Relaxed point defects in CdCN2 (R-3m)

Each is one defect in a periodic cell, named by the atoms that it adds and removes. Nearby atoms may have rearranged, and its site needn't be the most stable one. Unless it was free, the lattice is the bulk crystal's, which may come from another functional.

Cd in place of one N atom (C16Cd17N31, charge -2, atomic moments summing to 0.6 μB), loosely relaxed in r2SCAN:
64
Lattice="7.0941 -4.0958 -4.8499 0 8.1915 -4.8499 7.0941 4.0958 4.8499" pbc="T T T"
Cd 7.095 4.106 -9.686
C 5.383 3.019 -7.257
C 8.806 3.019 -7.258
C 3.617 6.194 -7.206
C 10.57 6.194 -7.204
N 7.092 6.53 -6.207
N 7.094 -0.009 -6.103
N 5.414 2.995 -6.034
N 8.774 2.994 -6.036
N 3.638 6.201 -5.976
N 10.544 6.2 -5.973
Cd 3.555 2.055 -4.859
Cd 7.095 1.96 -4.849
Cd 1.814 5.174 -4.804
Cd 5.444 5.156 -4.812
Cd 8.756 5.155 -4.829
Cd 12.37 5.172 -4.807
N 7.096 -2.048 -3.781
N 5.191 0.904 -3.646
N 9.003 0.903 -3.645
N 3.471 4.034 -3.577
N 10.717 4.035 -3.576
N 1.745 7.161 -3.642
N 12.446 7.161 -3.641
N 5.32 7.611 -3.628
N 8.869 7.612 -3.627
C 7.097 2.872 -2.834
Cd 7.082 5.34 -2.665
C 7.094 -1.835 -2.556
C 5.147 0.953 -2.42
C 9.044 0.951 -2.419
C 3.504 4.041 -2.361
C 10.685 4.042 -2.36
C 5.089 7.572 -2.426
C 9.1 7.573 -2.425
N 7.095 2.968 -1.653
N 1.753 0.997 -1.215
N 5.142 1.043 -1.199
N 9.044 1.04 -1.197
N 12.433 0.996 -1.215
N 4.894 7.472 -1.224
N 9.295 7.472 -1.223
N 7.092 10.252 -1.202
N 3.557 4.074 -1.126
N 10.632 4.073 -1.124
Cd 7.094 6.154 -0.154
Cd 3.486 0.037 0.036
Cd 10.703 0.033 0.033
Cd 7.093 0.164 -0.019
Cd 1.779 3.043 -0.029
Cd 12.414 3.043 -0.029
Cd 5.277 3.07 0.015
Cd 8.912 3.07 0.014
Cd 3.541 6.154 -0.011
N 7.094 8.171 1.137
N 7.096 2.248 1.197
N 5.299 5.102 1.178
N 8.892 5.101 1.178
N 3.506 2.088 1.269
N 10.685 2.086 1.266
C 7.094 2.151 2.425
C 5.314 5.095 2.403
C 8.874 5.095 2.402
C 7.094 8.18 2.366
